Relaxed structures from a DFT study of the MnP-type NiSi(010) / about 5 Å of melt-quenched TiN / MnP-type NiSi(010) junction

They can include metastable forms and reference structures, such as a clean host or a free molecule. Learned potentials proposed many of the starting structures, and made any amorphous part.

One of the parted halves (N19Ni42Si42Ti19), relaxed in r2SCAN with the first 36 atoms held:
122
Lattice="7.5598 0 0 -2.807 11.2978 0 0 0 40" pbc="T T F"
Ni 3.525 1.299 30.085
Ni 1.296 2.722 30.085
Si 6.602 2.935 30.085
Si 3.506 3.562 30.085
Ni 0.07 5.065 30.085
Ni 5.4 6.488 30.085
Si 3.147 6.701 30.085
Si 0.05 7.328 30.085
Ni 4.174 8.831 30.085
Ni 1.945 10.254 30.085
Si -0.309 10.467 30.085
Si 4.155 11.094 30.085
Si 5.042 0.516 31.757
Si 1.946 1.143 31.757
Ni -0.308 1.357 31.757
Ni 5.023 2.78 31.757
Si 1.587 4.282 31.757
Si 6.05 4.909 31.757
Ni 3.797 5.123 31.757
Ni 1.567 6.545 31.757
Si -1.869 8.048 31.757
Si 2.595 8.675 31.757
Ni 0.341 8.889 31.757
Ni -1.888 10.311 31.757
Ni 3.525 1.299 33.429
Ni 1.296 2.722 33.429
Si 6.602 2.935 33.429
Si 3.506 3.562 33.429
Ni 0.07 5.065 33.429
Ni 5.4 6.488 33.429
Si 3.147 6.701 33.429
Si 0.05 7.328 33.429
Ni 4.174 8.831 33.429
Ni 1.945 10.254 33.429
Si -0.309 10.467 33.429
Si 4.155 11.094 33.429
N 0.133 3.424 18.084
N 4.78 9.343 18.439
Ti 2.56 9.907 18.418
N 0.584 10.036 18.436
Ti 6.063 2.481 18.625
N 3.818 2.815 18.55
Ti -0.851 8.68 18.7
Ti -0.486 5.176 18.762
N 5.619 6.506 18.806
N 5.9 0.45 18.864
Ti 3.716 0.804 18.855
Ti 4.23 4.81 18.876
Ti 1.748 2.823 18.967
N 1.674 0.964 19.115
Ti 4.111 7.673 19.346
N 2.854 6.051 19.441
Ti -2.593 11.053 19.361
N 5.73 4.039 19.89
Ti 1.381 7.191 20.106
N 2.448 8.955 20.054
N 0.362 5.467 20.508
N -0.289 8.327 20.629
Ti 0.77 9.99 20.61
N 3.777 0.782 20.801
Ti 4.2 2.94 20.883
Ti -1.296 6.649 20.915
N 1.747 3.017 21.014
Ti 5.771 0.672 21.069
Ti -0.27 3.617 21.104
Ti 2.323 4.973 21.124
N 4.718 7.891 21.152
Ti 1.853 0.979 21.287
N 4.813 11.01 21.451
Ti 3.137 8.682 21.843
N 5.935 2.361 21.964
Ti -1.579 9.217 22.004
N 3.915 4.591 22.141
N 2.044 7 22.205
Ni 1.433 2.82 23.237
Si 0.43 7.11 23.207
Si 4.29 10.97 23.227
Si -0.039 10.687 23.328
Ni 2.115 10.347 23.396
Ni 3.609 1.444 23.545
Si 6.614 2.838 23.501
Ni -0.024 4.94 23.497
Ni 5.368 6.427 23.509
Si 3.577 3.699 23.573
Si 3.125 6.785 23.685
Ni 4.178 8.829 23.951
Ni 0.275 8.847 24.822
Ni -0.254 1.278 24.945
Ni -1.747 10.348 24.932
Si 1.968 1.22 24.996
Si 1.564 4.268 25.03
Si 5.072 0.529 25.1
Si 5.997 4.89 25.101
Si -1.779 7.983 25.119
Ni 5.036 2.79 25.156
Ni 3.757 5.176 25.249
Ni 1.49 6.528 25.22
Si 2.426 8.72 25.184
Ni 3.529 1.291 26.746
Ni 1.307 2.697 26.744
Si 6.633 2.906 26.748
Ni 4.172 8.831 26.688
Si -0.305 10.443 26.692
Si 4.223 11.093 26.676
Si 3.471 3.542 26.792
Ni 0.06 5.046 26.754
Ni 5.403 6.479 26.809
Si 3.138 6.743 26.826
Si 0.016 7.364 26.756
Ni 1.94 10.289 26.809
Si 5.067 0.534 28.435
Si 1.952 1.129 28.408
Ni -0.3 1.35 28.415
Ni 5.025 2.778 28.423
Si 1.575 4.277 28.423
Si 6.058 4.89 28.423
Ni 3.793 5.12 28.427
Ni 1.549 6.55 28.433
Si -1.88 8.076 28.423
Si 2.6 8.692 28.409
Ni 0.329 8.903 28.429
Ni -1.888 10.323 28.395

One of the parted halves (Ni42Si41), relaxed in r2SCAN with the first 36 atoms held:
83
Lattice="7.5598 0 0 -2.807 11.2978 0 0 0 40" pbc="T T F"
Si 1.579 0.156 6.5
Si 6.043 0.783 6.5
Ni 2.607 2.285 6.5
Ni 0.377 3.708 6.5
Si 5.684 3.922 6.5
Si 2.587 4.549 6.5
Ni -0.849 6.051 6.5
Ni 4.482 7.474 6.5
Si 2.228 7.688 6.5
Si -0.868 8.315 6.5
Ni 3.255 9.817 6.5
Ni 1.026 11.24 6.5
Ni 0 0 8.172
Si 4.124 1.502 8.172
Si 1.027 2.13 8.172
Ni 6.333 2.343 8.172
Ni 4.104 3.766 8.172
Si 0.668 5.268 8.172
Si 5.132 5.896 8.172
Ni 2.878 6.109 8.172
Ni 0.649 7.532 8.172
Si 4.772 9.034 8.172
Si 1.676 9.662 8.172
Ni -0.578 9.875 8.172
Si 1.579 0.156 9.844
Si 6.043 0.783 9.844
Ni 2.607 2.285 9.844
Ni 0.377 3.708 9.844
Si 5.684 3.922 9.844
Si 2.587 4.549 9.844
Ni -0.849 6.051 9.844
Ni 4.482 7.474 9.844
Si 2.228 7.688 9.844
Si -0.868 8.315 9.844
Ni 3.255 9.817 9.844
Ni 1.026 11.24 9.844
Ni 7.554 0.006 11.516
Si 4.107 1.54 11.493
Si 1.048 2.12 11.537
Ni 6.339 2.355 11.503
Ni 4.11 3.779 11.512
Si 0.69 5.247 11.507
Si 5.125 5.91 11.513
Ni 2.876 6.111 11.545
Ni 0.639 7.524 11.491
Si 4.772 9.039 11.519
Si 1.668 9.639 11.497
Ni -0.589 9.877 11.488
Si 6.001 0.798 13.149
Ni -0.822 6.058 13.116
Ni 3.235 9.826 13.125
Ni 0.984 11.253 13.06
Si 1.554 0.134 13.21
Ni 0.416 3.686 13.168
Si 5.723 3.904 13.179
Si 2.598 4.489 13.174
Ni 4.507 7.487 13.187
Si 2.208 7.735 13.161
Si -0.839 8.321 13.181
Ni 2.596 2.242 13.266
Ni 2.93 6.094 14.711
Ni 4.637 11.261 14.675
Ni 6.318 2.345 14.8
Si 0.715 5.286 14.791
Si 5.204 5.861 14.807
Ni 0.637 7.495 14.833
Ni -0.547 9.897 14.826
Si 4.213 1.492 14.883
Ni 4.164 3.796 14.865
Si 4.948 9.053 14.896
Si 0.981 1.895 15.008
Si 1.778 10.385 15
Ni 2.875 8.543 15.233
Ni 2.705 2.303 16.304
Ni 0.434 3.655 16.252
Si 5.8 3.948 16.424
Ni -0.743 5.961 16.393
Ni 4.582 7.291 16.384
Si 2.483 4.608 16.471
Si -0.955 8.199 16.523
Si 3.072 0.097 16.657
Ni 0.956 9.187 16.734
Si 2.103 7.077 16.77

One of the parted halves (N19Ni42Si43Ti19), relaxed in r2SCAN with the first 36 atoms held:
123
Lattice="7.5598 0 0 -2.807 11.2978 0 0 0 40" pbc="T T F"
Si 3.038 0.26 30.153
Ni 0.784 0.473 30.153
Ni 6.115 1.896 30.153
Si 2.678 3.399 30.153
Si -0.418 4.026 30.153
Ni 4.888 4.239 30.153
Ni 2.659 5.662 30.153
Si -0.777 7.165 30.153
Si 3.686 7.792 30.153
Ni 1.433 8.005 30.153
Ni -0.796 9.428 30.153
Si 3.327 10.931 30.153
Ni 4.617 0.416 31.825
Ni 2.388 1.839 31.825
Si 0.134 2.052 31.825
Si 4.598 2.679 31.825
Ni 1.162 4.182 31.825
Ni -1.068 5.604 31.825
Si 4.238 5.818 31.825
Si 1.142 6.445 31.825
Ni 5.266 7.948 31.825
Ni 3.037 9.37 31.825
Si 0.783 9.584 31.825
Si -2.313 10.211 31.825
Si 3.038 0.26 33.497
Ni 0.784 0.473 33.497
Ni 6.115 1.896 33.497
Si 2.678 3.399 33.497
Si -0.418 4.026 33.497
Ni 4.888 4.239 33.497
Ni 2.659 5.662 33.497
Si -0.777 7.165 33.497
Si 3.686 7.792 33.497
Ni 1.433 8.005 33.497
Ni -0.796 9.428 33.497
Si 3.327 10.931 33.497
Si 6.661 2.155 17.103
N 0.342 1.037 17.691
N 2.757 3.846 18.139
N 5.31 1.846 18.245
Ti -1.465 6.638 18.399
N 2.173 10.126 18.387
Ti 1.631 2.379 18.822
Ti -1.48 10.916 18.813
Ti 6.428 0.256 18.939
N 5.551 4.967 18.907
Ti 4.403 3.38 19.115
Ti 1.805 5.209 19.08
Ti 0.735 8.963 19.112
Ti 3.961 0.464 19.237
N 0.305 6.753 19.208
Ti 3.371 8.712 19.22
N 4.786 7.356 19.543
N 0.645 3.74 19.724
N 4.644 9.941 19.683
N 0.395 0.984 20.279
N 3.084 2.172 20.318
N -0.138 10.358 20.272
Ti -0.652 5.032 20.466
N 2.044 8.632 20.59
N 5.267 0.322 20.744
Ti -1.621 8.602 20.74
Ti 4.547 5.817 20.793
N 2.604 5.717 20.958
N 5.341 3.726 21.118
Ti -0.406 2.549 21.237
Ti 2.032 0.694 21.297
Ti 2.101 3.834 21.329
Ti 1.126 7.045 21.29
Ti 4.2 10.851 21.514
N -1.024 6.717 21.681
Ti 1.345 10.099 21.69
Ti 4.517 1.913 21.781
N 0.343 4.175 22.149
N 4.861 9.028 22.251
Ni 2.985 5.918 23.035
Ni 4.887 4.127 23.302
Si 3.782 8.106 23.343
Si -0.71 7.171 23.373
Ni -0.975 9.506 23.384
Si 2.937 0.358 23.613
Ni 0.684 0.552 23.635
Ni 1.453 8.024 23.599
Ni 6.164 1.95 23.703
Si 2.725 3.49 23.689
Si -0.38 3.994 23.682
Si 3.168 11.018 23.721
Si 4.27 5.8 24.924
Si 1.289 6.319 24.973
Si 0.694 9.619 25.044
Si 4.595 2.745 25.132
Ni -1.033 5.622 25.068
Ni 5.31 7.927 25.099
Ni 3.001 9.35 25.22
Si -2.354 10.195 25.167
Ni 4.539 0.46 25.281
Ni 2.404 1.859 25.323
Si 0.182 2.083 25.27
Ni 1.202 4.144 25.335
Ni 1.422 7.967 26.664
Ni 6.084 1.915 26.842
Ni 4.887 4.298 26.809
Ni 2.699 5.694 26.778
Si -0.763 7.13 26.777
Si 3.721 7.755 26.769
Ni -0.809 9.402 26.818
Si 3.318 10.934 26.846
Si 2.993 0.193 26.895
Ni 0.759 0.459 26.861
Si 2.745 3.448 26.909
Si -0.459 4.052 26.87
Si 1.16 6.486 28.434
Ni 4.611 0.407 28.496
Ni 2.389 1.838 28.491
Si 0.129 2.066 28.492
Si 4.611 2.689 28.495
Ni 1.163 4.208 28.498
Ni -1.064 5.621 28.502
Si 4.238 5.836 28.486
Ni 5.275 7.932 28.475
Ni 3.04 9.346 28.469
Si 0.793 9.525 28.463
Si -2.321 10.187 28.501

One of the parted halves (N19Ni42Si43Ti19, net moment 1.1 μB), relaxed in r2SCAN with the first 36 atoms held:
123
Lattice="7.5598 0 0 -2.807 11.2978 0 0 0 40" pbc="T T F"
Si 3.038 0.26 30.153
Ni 0.784 0.473 30.153
Ni 6.115 1.896 30.153
Si 2.678 3.399 30.153
Si -0.418 4.026 30.153
Ni 4.888 4.239 30.153
Ni 2.659 5.662 30.153
Si -0.777 7.165 30.153
Si 3.686 7.792 30.153
Ni 1.433 8.005 30.153
Ni -0.796 9.428 30.153
Si 3.327 10.931 30.153
Ni 4.617 0.416 31.825
Ni 2.388 1.839 31.825
Si 0.134 2.052 31.825
Si 4.598 2.679 31.825
Ni 1.162 4.182 31.825
Ni -1.068 5.604 31.825
Si 4.238 5.818 31.825
Si 1.142 6.445 31.825
Ni 5.266 7.948 31.825
Ni 3.037 9.37 31.825
Si 0.783 9.584 31.825
Si -2.313 10.211 31.825
Si 3.038 0.26 33.497
Ni 0.784 0.473 33.497
Ni 6.115 1.896 33.497
Si 2.678 3.399 33.497
Si -0.418 4.026 33.497
Ni 4.888 4.239 33.497
Ni 2.659 5.662 33.497
Si -0.777 7.165 33.497
Si 3.686 7.792 33.497
Ni 1.433 8.005 33.497
Ni -0.796 9.428 33.497
Si 3.327 10.931 33.497
Si 6.671 2.158 17.097
N 0.353 1.044 17.687
N 2.763 3.844 18.141
N 5.324 1.85 18.249
Ti -1.44 6.635 18.394
N 2.188 10.134 18.38
Ti 1.634 2.375 18.822
Ti -1.464 10.921 18.815
Ti 6.443 0.256 18.928
N 5.564 4.964 18.926
Ti 4.413 3.384 19.113
Ti 1.806 5.203 19.081
Ti 0.756 8.971 19.111
Ti 3.979 0.47 19.237
N 0.337 6.753 19.205
Ti 3.395 8.711 19.206
N 4.808 7.362 19.548
N 0.648 3.738 19.726
N 4.66 9.941 19.679
N 0.414 0.983 20.27
N 3.096 2.172 20.32
N -0.123 10.362 20.267
Ti -0.647 5.025 20.492
N 2.077 8.638 20.581
N 5.285 0.327 20.744
Ti -1.601 8.607 20.746
Ti 4.551 5.821 20.787
N 2.608 5.719 20.957
N 5.348 3.723 21.13
Ti -0.397 2.535 21.232
Ti 2.047 0.691 21.294
Ti 2.11 3.832 21.327
Ti 1.145 7.063 21.283
Ti 4.215 10.848 21.511
N -1.009 6.718 21.681
Ti 1.357 10.1 21.685
Ti 4.53 1.918 21.782
N 0.349 4.162 22.153
N 4.874 9.028 22.252
Ni 2.989 5.919 23.034
Ni 4.89 4.132 23.31
Si 3.787 8.108 23.341
Si -0.701 7.172 23.373
Ni -0.97 9.506 23.385
Si 2.942 0.357 23.612
Ni 0.688 0.554 23.63
Ni 1.458 8.025 23.597
Ni 6.164 1.947 23.711
Si 2.728 3.493 23.69
Si -0.378 3.988 23.684
Si 3.174 11.016 23.717
Si 4.272 5.803 24.925
Si 1.292 6.32 24.973
Si 0.698 9.619 25.045
Si 4.596 2.744 25.134
Ni -1.031 5.622 25.066
Ni 5.312 7.929 25.099
Ni 3.005 9.351 25.218
Si -2.35 10.197 25.165
Ni 4.543 0.458 25.28
Ni 2.408 1.859 25.322
Si 0.187 2.081 25.272
Ni 1.203 4.144 25.336
Ni 1.424 7.968 26.665
Ni 6.086 1.915 26.841
Ni 4.888 4.298 26.81
Ni 2.701 5.695 26.778
Si -0.761 7.13 26.776
Si 3.723 7.756 26.768
Ni -0.807 9.402 26.817
Si 3.321 10.933 26.847
Si 2.995 0.193 26.894
Ni 0.762 0.459 26.863
Si 2.746 3.448 26.91
Si -0.457 4.052 26.87
Si 1.161 6.486 28.433
Ni 4.612 0.406 28.496
Ni 2.39 1.838 28.492
Si 0.13 2.066 28.492
Si 4.612 2.688 28.495
Ni 1.164 4.208 28.498
Ni -1.064 5.621 28.502
Si 4.239 5.837 28.486
Ni 5.276 7.932 28.474
Ni 3.041 9.346 28.469
Si 0.794 9.525 28.464
Si -2.32 10.186 28.501
